Relaxed surfaces of Fe2Ni7 (P-31m)

Miller indices refer to the conventional cell with roughly a = 4.3 Å, c = 6.1 Å. A slab's termination, or an adsorbate's site, needn't be the most stable one. Unless it was free, the lattice is the bulk crystal's, which may come from another functional.

A (0001) slab (4 Fe and 14 Ni atoms, net moment 20.4 μB), relaxed in RPBE:
18
Lattice="4.3864 0 0 -2.1932 3.7987 0 0 0 24.4119" pbc="T T F"
Ni 2.914 0 7.097
Ni 0.736 1.275 7.097
Ni -1.457 2.523 7.097
Ni 0 0 9.122
Fe 2.193 1.266 9.109
Fe 0 2.532 9.109
Ni 1.477 0 11.167
Ni -0.739 1.28 11.167
Ni 1.454 2.519 11.167
Ni 2.909 0 13.245
Ni 0.739 1.28 13.245
Ni -1.454 2.519 13.245
Ni 0 0 15.29
Fe 2.193 1.266 15.303
Fe 0 2.532 15.303
Ni 1.473 0 17.315
Ni -0.736 1.275 17.315
Ni 1.457 2.523 17.315

A (0001) slab with O added as an adsorbate (12 Fe, 42 Ni and 1 O atoms, net moment 61.9 μB), relaxed in RPBE with the first 27 atoms held:
55
Lattice="0 7.5974 0 -6.5795 3.7987 0 0 0 24.4119" pbc="T T F"
Ni -1.457 2.523 5.847
Ni -3.666 3.799 5.847
Ni -5.843 5.074 5.847
Ni -1.457 5.074 5.847
Ni -3.65 6.322 5.847
Ni -5.859 7.597 5.847
Ni -1.473 7.597 5.847
Ni -3.65 8.873 5.847
Ni -5.843 10.121 5.847
Ni 0 0 7.872
Fe -2.193 1.266 7.859
Fe -4.386 2.532 7.859
Fe 0 2.532 7.859
Ni -2.193 3.799 7.872
Fe -4.386 5.065 7.859
Fe 0 5.065 7.859
Fe -2.193 6.331 7.859
Ni -4.386 7.597 7.872
Ni -0.739 1.28 9.917
Ni -2.932 2.519 9.917
Ni -5.102 3.799 9.917
Ni -0.716 3.799 9.917
Ni -2.932 5.078 9.917
Ni -5.125 6.318 9.917
Ni -0.739 6.318 9.917
Ni -2.909 7.597 9.917
Ni -5.125 8.877 9.917
Ni -1.459 2.521 11.997
Ni -3.673 3.799 12.003
Ni -5.839 5.076 11.998
Ni -1.459 5.076 11.997
Ni -3.647 6.316 11.994
Ni -5.864 7.597 11.988
Ni -1.476 7.597 11.995
Ni -3.647 8.879 11.994
Ni -5.839 10.119 11.998
Fe -2.189 1.265 14.047
Fe -0.002 2.532 14.036
Ni -6.557 3.799 14.046
Ni -2.203 3.799 14.047
Fe -0.002 5.065 14.036
Fe -2.189 6.333 14.047
Ni -4.382 7.597 14.026
Fe -4.378 5.071 14.063
Fe -4.378 10.123 14.063
Ni -0.743 1.275 16.041
Ni -0.679 3.799 16.05
Ni -0.743 6.322 16.041
Ni -5.143 6.358 16.044
Ni -2.91 7.597 16.037
Ni -5.143 8.837 16.044
Ni -5.138 3.799 16.149
Ni -2.907 2.493 16.186
Ni -2.907 5.104 16.186
O -3.665 3.799 17.275

A (0001) slab with O added as an adsorbate (12 Fe, 42 Ni and 1 O atoms, net moment 61.8 μB), relaxed in RPBE with the first 27 atoms held:
55
Lattice="0 7.5974 0 -6.5795 3.7987 0 0 0 24.4119" pbc="T T F"
Ni -1.457 2.523 5.847
Ni -3.666 3.799 5.847
Ni -5.843 5.074 5.847
Ni -1.457 5.074 5.847
Ni -3.65 6.322 5.847
Ni -5.859 7.597 5.847
Ni -1.473 7.597 5.847
Ni -3.65 8.873 5.847
Ni -5.843 10.121 5.847
Ni 0 0 7.872
Fe -2.193 1.266 7.859
Fe -4.386 2.532 7.859
Fe 0 2.532 7.859
Ni -2.193 3.799 7.872
Fe -4.386 5.065 7.859
Fe 0 5.065 7.859
Fe -2.193 6.331 7.859
Ni -4.386 7.597 7.872
Ni -0.739 1.28 9.917
Ni -2.932 2.519 9.917
Ni -5.102 3.799 9.917
Ni -0.716 3.799 9.917
Ni -2.932 5.078 9.917
Ni -5.125 6.318 9.917
Ni -0.739 6.318 9.917
Ni -2.909 7.597 9.917
Ni -5.125 8.877 9.917
Ni -1.454 2.519 11.99
Ni -3.671 3.799 11.99
Ni -5.839 5.082 11.993
Ni -1.454 5.079 11.99
Ni -3.648 6.319 11.997
Ni -5.863 7.597 11.997
Ni -1.481 7.597 11.993
Ni -3.648 8.876 11.997
Ni -5.839 10.113 11.993
Ni 0 0 13.99
Ni -2.193 3.799 14.015
Ni -4.386 7.597 14.022
Fe -2.184 1.27 14.052
Fe -4.388 2.543 14.052
Fe -0.008 2.526 14.052
Fe -4.388 5.055 14.052
Fe -0.008 5.071 14.052
Fe -2.184 6.327 14.052
Ni -2.924 2.533 16.032
Ni -0.731 3.799 16.032
Ni -2.924 5.065 16.032
Ni -5.101 6.36 16.038
Ni -2.957 7.597 16.038
Ni -5.101 8.835 16.038
Ni -0.763 1.322 16.152
Ni -5.053 3.799 16.152
Ni -0.763 6.276 16.152
O 0 0 17.208

A (0001) slab with O added as an adsorbate (12 Fe, 42 Ni and 1 O atoms, net moment 62.1 μB), relaxed in RPBE with the first 27 atoms held:
55
Lattice="0 7.5974 0 -6.5795 3.7987 0 0 0 24.4119" pbc="T T F"
Ni -1.457 2.523 5.847
Ni -3.666 3.799 5.847
Ni -5.843 5.074 5.847
Ni -1.457 5.074 5.847
Ni -3.65 6.322 5.847
Ni -5.859 7.597 5.847
Ni -1.473 7.597 5.847
Ni -3.65 8.873 5.847
Ni -5.843 10.121 5.847
Ni 0 0 7.872
Fe -2.193 1.266 7.859
Fe -4.386 2.532 7.859
Fe 0 2.532 7.859
Ni -2.193 3.799 7.872
Fe -4.386 5.065 7.859
Fe 0 5.065 7.859
Fe -2.193 6.331 7.859
Ni -4.386 7.597 7.872
Ni -0.739 1.28 9.917
Ni -2.932 2.519 9.917
Ni -5.102 3.799 9.917
Ni -0.716 3.799 9.917
Ni -2.932 5.078 9.917
Ni -5.125 6.318 9.917
Ni -0.739 6.318 9.917
Ni -2.909 7.597 9.917
Ni -5.125 8.877 9.917
Ni -1.455 2.521 11.998
Ni -3.671 3.797 11.994
Ni -5.842 5.079 11.994
Ni -1.456 5.078 11.994
Ni -3.646 6.318 11.994
Ni -5.863 7.596 11.994
Ni -1.476 7.597 11.998
Ni -3.649 8.875 11.998
Ni -5.84 10.118 11.994
Fe -2.193 1.266 14.046
Ni -6.578 3.811 14.045
Ni -2.205 3.794 14.045
Fe -4.386 5.065 14.039
Fe 0 5.065 14.025
Ni -4.377 7.589 14.045
Fe -4.381 2.53 14.057
Fe -0.005 2.53 14.057
Fe -2.193 6.337 14.057
Ni -0.7 3.829 16.038
Ni -0.72 6.289 16.038
Ni -5.159 8.875 16.038
Ni -5.088 3.799 16.052
Ni -2.939 5.09 16.052
Ni -5.132 6.305 16.052
Ni -0.698 1.237 16.163
Ni -2.916 2.576 16.163
Ni -2.966 7.583 16.163
O -2.193 1.266 17.275

A (2-1-11) slab (12 Fe and 42 Ni atoms, net moment 66.6 μB), relaxed in r2SCAN:
54
Lattice="7.4342 0 0 3.6916 6.4529 0 0 0 24.308" pbc="T T F"
Fe 6.228 2.142 6.986
Fe 4.952 4.342 6.986
Ni 0.019 0.011 7.092
Ni 2.47 0.025 7.144
Ni 4.942 0.004 7.133
Ni 1.249 2.132 7.144
Ni 3.739 2.169 7.133
Ni 2.458 4.287 7.133
Ni 7.402 4.293 7.158
Ni 1.228 0.712 9.141
Ni 3.734 0.709 9.136
Fe 6.197 0.732 9.056
Ni 2.469 2.889 9.136
Ni 4.954 2.873 9.078
Ni 7.417 2.851 9.094
Fe 3.712 5.016 9.056
Ni 6.158 5.022 9.094
Ni 8.667 5.027 9.132
Ni 2.479 1.438 11.139
Fe 4.95 1.43 11.135
Ni 7.409 1.436 11.128
Fe 3.699 3.587 11.135
Ni 6.161 3.573 11.139
Ni 4.925 5.718 11.128
Ni 9.887 5.734 11.135
Ni 8.658 3.574 11.155
Ni 7.401 5.741 11.155
Ni 3.683 2.136 13.173
Ni 6.168 2.13 13.153
Ni 8.645 2.152 13.18
Ni 4.912 4.297 13.153
Ni 7.409 4.297 13.169
Fe 9.871 4.284 13.173
Ni 6.161 6.435 13.18
Fe 8.62 6.44 13.173
Ni 11.091 6.433 13.169
Ni 1.216 0.705 15.167
Ni 6.145 0.709 15.172
Ni 4.903 2.844 15.176
Ni 7.412 2.848 15.214
Ni 3.667 4.981 15.172
Ni 6.153 5.019 15.214
Ni 8.616 4.997 15.23
Fe 3.681 0.686 15.252
Fe 2.424 2.855 15.252
Ni 2.425 1.406 17.216
Ni 4.937 1.413 17.175
Ni 7.408 1.392 17.164
Ni 3.678 3.583 17.175
Ni 6.168 3.577 17.15
Ni 4.887 5.739 17.164
Ni 9.831 5.702 17.175
Fe 8.618 3.529 17.322
Fe 7.342 5.728 17.322

A (0001) slab (4 Fe and 14 Ni atoms, net moment 22.2 μB), relaxed in r2SCAN:
18
Lattice="4.3068 0 0 -2.1534 3.7298 0 0 0 24.2228" pbc="T T F"
Ni 2.865 0 7.103
Ni 0.721 1.249 7.103
Ni -1.433 2.481 7.103
Ni 0 0 9.068
Fe 2.153 1.243 9.081
Fe 0 2.487 9.081
Ni 1.451 0 11.095
Ni -0.726 1.257 11.095
Ni 1.428 2.473 11.095
Ni 2.856 0 13.128
Ni 0.726 1.257 13.128
Ni -1.428 2.473 13.128
Fe 2.153 1.243 15.142
Fe 0 2.487 15.142
Ni 0 0 15.154
Ni 1.442 0 17.12
Ni -0.721 1.249 17.12
Ni 1.433 2.481 17.12

A (11-22) slab (12 Fe and 42 Ni atoms, net moment 66.8 μB), relaxed in r2SCAN:
54
Lattice="7.4342 0 0 0 7.4597 0 0 0 22.9501" pbc="T T F"
Fe 7.356 2.465 6.981
Fe 7.356 4.995 6.981
Ni 2.479 0 7.165
Ni 4.994 0 7.185
Ni 7.423 0 7.161
Ni 2.43 2.502 7.151
Ni 4.948 2.489 7.174
Ni 2.43 4.958 7.151
Ni 4.948 4.971 7.174
Ni 3.706 1.243 8.829
Fe 1.217 1.254 8.798
Ni 6.208 1.271 8.849
Ni 1.212 3.73 8.813
Ni 6.219 3.73 8.811
Fe 1.217 6.205 8.798
Ni 3.706 6.216 8.829
Ni 6.208 6.188 8.849
Ni 3.702 3.73 8.852
Ni 0.021 0 10.574
Ni 2.493 0 10.588
Ni 4.976 0 10.616
Ni 0.023 2.478 10.6
Fe 2.482 2.483 10.597
Ni 4.958 2.48 10.604
Ni 0.023 4.982 10.6
Fe 2.482 4.977 10.597
Ni 4.958 4.98 10.604
Ni 1.28 1.25 12.346
Ni 6.214 1.252 12.35
Ni 1.262 3.73 12.334
Ni 1.28 6.21 12.346
Ni 6.214 6.208 12.35
Fe 3.756 1.247 12.353
Ni 3.745 3.73 12.362
Ni 6.216 3.73 12.376
Fe 3.756 6.213 12.353
Ni 0.019 0 14.139
Ni 2.536 0 14.098
Ni 5.026 0 14.137
Ni 0.029 2.459 14.101
Ni 2.531 2.486 14.121
Ni 0.029 5.001 14.101
Ni 2.531 4.973 14.121
Fe 5.021 2.475 14.152
Fe 5.021 4.984 14.152
Ni 1.29 1.241 15.777
Ni 3.808 1.228 15.799
Ni 1.243 3.73 15.765
Ni 3.759 3.73 15.785
Ni 6.249 3.73 15.789
Ni 1.29 6.219 15.777
Ni 3.808 6.232 15.799
Fe 6.316 1.265 15.969
Fe 6.316 6.195 15.969

A (10-11) slab (8 Fe and 28 Ni atoms, net moment 44.4 μB), relaxed in r2SCAN:
36
Lattice="4.3068 0 0 2.1534 7.1155 0 0 0 25.7866" pbc="T T F"
Fe 2.132 5.852 7.116
Ni 2.91 3.42 7.233
Ni 3.584 1.079 7.255
Ni 1.436 0.393 8.107
Ni 5.04 2.792 8.114
Ni 4.324 5.184 8.06
Ni 2.852 2.147 9.232
Fe 2.145 4.555 9.154
Ni 5.723 6.873 9.212
Ni 0.708 1.49 10.245
Fe 4.313 3.873 10.204
Ni 3.585 6.216 10.257
Ni 2.876 0.834 11.337
Ni 2.151 3.214 11.302
Ni 5.737 5.576 11.301
Ni 3.602 4.919 12.35
Ni 0.724 0.2 12.357
Fe 4.307 2.557 12.354
Fe 2.154 1.898 13.433
Ni 1.43 4.255 13.43
Ni 5.012 6.652 13.437
Ni 4.309 1.241 14.484
Ni 3.584 3.622 14.45
Ni 2.877 5.995 14.485
Ni 1.446 2.965 15.542
Ni 5.029 5.355 15.53
Fe 2.147 0.583 15.582
Ni 3.608 2.309 16.555
Ni 2.891 4.698 16.574
Fe 2.162 7.016 16.633
Ni 1.421 1.664 17.673
Ni 5.024 4.062 17.679
Ni 4.29 6.387 17.727
Ni 2.876 3.376 18.532
Ni 3.55 1.035 18.553
Fe 2.175 5.719 18.671

A (3-1-21) slab (16 Fe and 56 Ni atoms, net moment 89.3 μB), relaxed in r2SCAN:
72
Lattice="7.4342 0 0 1.1966 9.5359 0 0 0 24.6916" pbc="T T F"
Fe 1.207 8.587 7.14
Ni 3.704 8.503 7.252
Ni 6.145 8.511 7.259
Ni 4.919 6.446 7.614
Ni 2.455 6.469 7.558
Ni 7.394 6.455 7.608
Fe 3.698 4.361 7.907
Ni 1.203 4.367 8.049
Ni 6.152 4.364 8.068
Fe 4.989 2.213 8.319
Ni 2.499 2.298 8.474
Ni 7.437 2.26 8.495
Ni 1.247 0.208 8.892
Ni 3.704 0.237 8.926
Ni 6.208 0.2 8.886
Fe 1.216 7.619 9.317
Ni 3.681 7.602 9.411
Ni 6.181 7.601 9.403
Fe 2.467 5.474 9.777
Ni 4.916 5.475 9.832
Ni 7.422 5.498 9.855
Ni 3.705 3.378 10.242
Ni 6.178 3.349 10.257
Ni 1.219 3.409 10.3
Fe 4.943 1.305 10.719
Ni 2.473 1.291 10.769
Ni 7.418 1.283 10.758
Ni 2.424 8.731 11.191
Ni 4.924 8.734 11.21
Fe 7.391 8.735 11.198
Ni 1.201 6.622 11.649
Ni 3.68 6.596 11.644
Ni 6.153 6.634 11.672
Fe 2.447 4.519 12.111
Ni 4.914 4.498 12.102
Ni 7.41 4.513 12.127
Ni 1.222 2.434 12.59
Fe 3.688 2.412 12.581
Ni 6.16 2.418 12.565
Ni 2.456 0.336 13.048
Ni 4.935 0.309 13.043
Ni 7.417 0.298 13.02
Ni 2.408 7.733 13.481
Ni 4.908 7.737 13.5
Fe 7.375 7.732 13.493
Ni 3.662 5.641 13.922
Ni 6.152 5.648 13.934
Fe 1.193 5.626 13.972
Ni 4.917 3.523 14.391
Ni 7.392 3.583 14.434
Ni 2.43 3.554 14.45
Ni 6.148 1.433 14.836
Ni 1.219 1.456 14.86
Fe 3.669 1.457 14.915
Ni 1.151 8.866 15.289
Ni 3.651 8.865 15.281
Fe 6.116 8.849 15.375
Ni 2.432 6.694 15.766
Ni 4.889 6.723 15.8
Ni 7.362 6.731 15.806
Ni 3.636 4.633 16.218
Ni 6.133 4.671 16.197
Fe 1.147 4.718 16.372
Ni 4.933 2.564 16.643
Ni 7.418 2.567 16.624
Fe 2.437 2.57 16.784
Ni 1.216 0.485 17.077
Ni 3.681 0.462 17.134
Ni 6.176 0.476 17.084
Ni 1.188 7.956 17.433
Ni 3.628 7.964 17.44
Fe 6.125 7.88 17.552

A (2-1-12) slab (12 Fe and 42 Ni atoms, net moment 67.1 μB), relaxed in r2SCAN:
54
Lattice="7.4342 0 0 0 7.4597 0 0 0 24.101" pbc="T T F"
Ni 1.727 0 7.191
Ni 1.684 2.48 7.205
Ni 1.684 4.979 7.205
Fe 3.772 1.271 7.595
Fe 3.772 6.189 7.595
Ni 3.716 3.73 7.688
Ni 5.722 0 8.297
Ni 5.74 2.496 8.293
Ni 5.74 4.963 8.293
Ni 0.365 1.249 8.816
Ni 0.357 3.73 8.833
Ni 0.365 6.211 8.816
Ni 2.455 0 9.405
Fe 2.468 2.482 9.396
Fe 2.468 4.978 9.396
Ni 4.511 1.255 9.984
Ni 4.51 3.73 10.028
Ni 4.511 6.205 9.984
Ni 6.595 0 10.6
Ni 6.578 2.467 10.611
Ni 6.578 4.993 10.611
Fe 1.199 1.247 11.162
Ni 1.193 3.73 11.167
Fe 1.199 6.212 11.162
Ni 3.243 0 11.745
Ni 3.26 2.475 11.742
Ni 3.26 4.984 11.742
Ni 5.32 1.254 12.359
Ni 5.336 3.73 12.356
Ni 5.32 6.205 12.359
Ni 7.387 0 12.934
Fe 7.38 2.483 12.939
Fe 7.38 4.977 12.939
Ni 2.001 1.263 13.49
Ni 1.985 3.73 13.501
Ni 2.001 6.197 13.49
Ni 4.07 0 14.073
Ni 4.069 2.475 14.117
Ni 4.069 4.985 14.117
Fe 6.112 1.248 14.705
Ni 6.124 3.73 14.696
Fe 6.112 6.212 14.705
Ni 0.789 0 15.268
Ni 0.781 2.481 15.285
Ni 0.781 4.978 15.285
Ni 2.84 1.233 15.809
Ni 2.858 3.73 15.804
Ni 2.84 6.226 15.809
Ni 4.864 0 16.413
Fe 4.808 2.459 16.506
Fe 4.808 5.001 16.506
Ni 6.895 1.249 16.896
Ni 6.853 3.73 16.91
Ni 6.895 6.21 16.896

A (21-30) slab (16 Fe and 56 Ni atoms, net moment 89.1 μB), relaxed in r2SCAN:
72
Lattice="6.0596 0 0 0 11.3948 0 0 0 24.9578" pbc="T T F"
Fe 0.03 2.455 7.183
Ni 3.976 6.203 7.255
Ni 1.939 10.022 7.254
Ni 6.035 0.006 7.586
Ni 2.002 7.596 7.641
Ni 4.051 3.81 7.666
Fe 5.984 8.927 7.873
Ni 4.045 1.388 8.052
Ni 2.019 5.128 8.081
Fe 0.003 6.441 8.338
Ni 2.04 2.738 8.501
Ni 4.037 10.308 8.49
Ni 0.027 4.091 8.938
Ni 4.081 7.898 8.938
Ni 2.029 0.314 8.958
Fe 0.003 1.628 9.385
Ni 2.017 9.213 9.426
Ni 4.068 5.447 9.464
Fe 0.005 10.543 9.817
Ni 4.061 2.965 9.926
Ni 2.013 6.759 9.899
Ni 6.058 8.12 10.325
Ni 4.054 0.525 10.366
Ni 2.022 4.335 10.405
Ni 2.011 1.908 10.829
Fe 0.007 5.718 10.817
Ni 4.052 9.503 10.831
Fe 0.004 3.266 11.298
Ni 4.053 7.046 11.33
Ni 2.007 10.832 11.286
Ni 6.058 0.807 11.757
Ni 4.062 4.614 11.782
Ni 2.008 8.403 11.773
Ni 4.051 2.181 12.24
Ni 2.014 5.981 12.237
Fe 6.058 9.764 12.217
Ni 2.009 3.516 12.718
Fe 0.002 7.328 12.741
Ni 4.045 11.111 12.72
Ni 1.997 1.083 13.176
Ni 0.002 4.891 13.2
Ni 4.051 8.689 13.185
Ni 2.007 10.046 13.628
Fe 6.055 2.432 13.659
Ni 4.052 6.26 13.671
Ni 4.048 3.789 14.129
Ni 2.008 7.589 14.126
Fe 6.053 11.375 14.141
Ni 4.037 1.362 14.553
Ni 2.006 5.172 14.591
Ni 0.002 8.972 14.633
Ni 1.999 2.733 15.032
Fe 6.055 6.549 15.14
Ni 4.047 10.334 15.059
Ni 1.991 0.251 15.494
Ni 4.043 7.879 15.532
Fe 6.056 4.07 15.573
Ni 6.033 1.606 16.02
Ni 4.03 5.384 16
Ni 1.979 9.195 16.02
Ni 4.02 2.959 16.457
Ni 2.022 6.784 16.468
Fe 6.057 10.651 16.62
Ni 4.041 0.57 16.877
Ni 2.015 4.31 16.906
Fe 0.075 8.166 17.085
Ni 2.008 1.888 17.292
Ni 4.057 9.497 17.317
Ni 0.025 5.692 17.372
Ni 4.12 7.071 17.703
Ni 2.084 10.889 17.703
Fe 6.03 3.242 17.774

A (11-20) slab (10 Fe and 35 Ni atoms, net moment 55.8 μB), relaxed in r2SCAN:
45
Lattice="6.0596 0 0 0 7.4597 0 0 0 24.2042" pbc="T T F"
Ni 2.001 1.253 7.223
Ni 1.961 3.73 7.212
Ni 2.001 6.207 7.223
Fe 6.039 2.46 7.711
Fe 6.039 5 7.711
Ni 0.031 0 7.82
Ni 4.076 1.251 8.515
Ni 4.084 3.73 8.484
Ni 4.076 6.208 8.515
Ni 2.034 2.484 9.241
Ni 2.034 4.975 9.241
Ni 2.047 0 9.284
Fe 0.007 1.254 9.92
Ni 6.057 3.73 9.919
Fe 0.007 6.206 9.92
Ni 4.065 0 10.654
Ni 4.056 2.479 10.661
Ni 4.056 4.981 10.661
Ni 2.013 1.257 11.385
Ni 2.009 3.73 11.407
Ni 2.013 6.203 11.385
Ni 0 0 12.102
Fe 0 2.483 12.102
Fe 0 4.977 12.102
Ni 4.046 1.257 12.82
Ni 4.051 3.73 12.798
Ni 4.046 6.203 12.82
Ni 1.994 0 13.55
Ni 2.003 2.479 13.543
Ni 2.003 4.981 13.543
Fe 6.053 1.254 14.284
Ni 0.003 3.73 14.285
Fe 6.053 6.206 14.284
Ni 4.013 0 14.92
Ni 4.025 2.484 14.963
Ni 4.025 4.975 14.963
Ni 1.984 1.251 15.689
Ni 1.975 3.73 15.72
Ni 1.984 6.208 15.689
Ni 6.029 0 16.385
Fe 0.021 2.46 16.493
Fe 0.021 5 16.493
Ni 4.059 1.253 16.981
Ni 4.099 3.73 16.992
Ni 4.059 6.207 16.981
